Relaxed crystal structures

W3TeSe5 (Cmc21), relaxed in r2SCAN+rVV10:
{"group": "Cmc2_1", "cell": {"a": 10.009, "b": 5.779, "c": 13.434}, "sites": [["W", "4a", 0, 0.3261, 0.25], ["W", "8b", 0.3306, 0.3342, 0.2507], ["Te", "4a", 0, 0.6642, 0.39], ["Se", "8b", 0.3336, 0.6651, 0.3739], ["Se", "4a", 0, 0.6659, 0.1304], ["Se", "8b", 0.3327, 0.6642, 0.1264]]}

Th2TeSe5 (Pm), relaxed in r2SCAN+rVV10:
{"group": "Pm", "cell": {"a": 5.739, "b": 4.267, "c": 9.846, "beta": 97.36}, "sites": [["Th", "1a", 0.285, 0, 0.656], ["Th", "1b", 0.7137, 0.5, 0.3448], ["Se", "1a", 0.7634, 0, 0.5576], ["Se", "1b", 0.2336, 0.5, 0.442], ["Se", "1a", 0.4622, 0, 0.1745], ["Se", "1a", 0.8726, 0, 0.1649], ["Se", "1b", 0.5487, 0.5, 0.8183], ["Te", "1b", 0.1164, 0.5, 0.8667]]}

Y2Te2Se (R-3m), relaxed in r2SCAN+rVV10:
{"group": "R-3m", "cell": {"a": 4.247, "c": 30.639}, "sites": [["Y", "6c", 0, 0, 0.3922], ["Te", "6c", 0, 0, 0.2205], ["Se", "3a", 0, 0, 0]]}

ThTeSe (R-3m), relaxed in r2SCAN+rVV10:
{"group": "R-3m", "cell": {"a": 4.694, "c": 32.613}, "sites": [["Th", "6c", 0, 0, 0.3977], ["Se", "6c", 0, 0, 0.303], ["Te", "6c", 0, 0, 0.116]]}

Hf3TeSe6 (P21/m), relaxed in r2SCAN+rVV10:
{"group": "P2_1/m", "cell": {"a": 9.373, "b": 3.773, "c": 16.948, "beta": 121.9}, "sites": [["Hf", "2e", 0.2592, 0.25, 0.0897], ["Hf", "2e", 0.1824, 0.75, 0.275], ["Hf", "2e", 0.0616, 0.25, 0.4237], ["Te", "2e", 0.5383, 0.75, 0.1631], ["Se", "2e", 0.0508, 0.75, 0.0923], ["Se", "2e", 0.3111, 0.75, -0.0092], ["Se", "2e", 0.3878, 0.25, 0.2885], ["Se", "2e", 0.2873, 0.75, 0.4555], ["Se", "2e", 0.9523, 0.25, 0.246], ["Se", "2e", 0.8346, 0.75, 0.3949]]}

Hf3TeSe5 (Cm), relaxed in r2SCAN+rVV10:
{"group": "Cm", "cell": {"a": 6.566, "b": 11.37, "c": 6.897, "beta": 108.76}, "sites": [["Hf", "2a", 0.3383, 0, 0], ["Hf", "4b", 0.8306, 0.1692, -0.0005], ["Te", "2a", 0.095, 0, 0.2807], ["Se", "4b", 0.0803, 0.3334, 0.2378], ["Se", "2a", 0.5919, 0, 0.7658], ["Se", "4b", 0.0853, 0.165, 0.7656]]}

W3TeSe5 (C2/m), relaxed in r2SCAN+rVV10:
{"group": "C2/m", "cell": {"a": 5.778, "b": 10.011, "c": 13.438, "beta": 90.78}, "sites": [["W", "4i", 0.336, 0, 0.2434], ["W", "8j", 0.3438, 0.3307, 0.2428], ["Te", "4i", 0.6802, 0, 0.3827], ["Se", "8j", 0.678, 0.3328, 0.3663], ["Se", "4i", 0.6702, 0, 0.1229], ["Se", "8j", 0.6709, 0.3336, 0.1189]]}
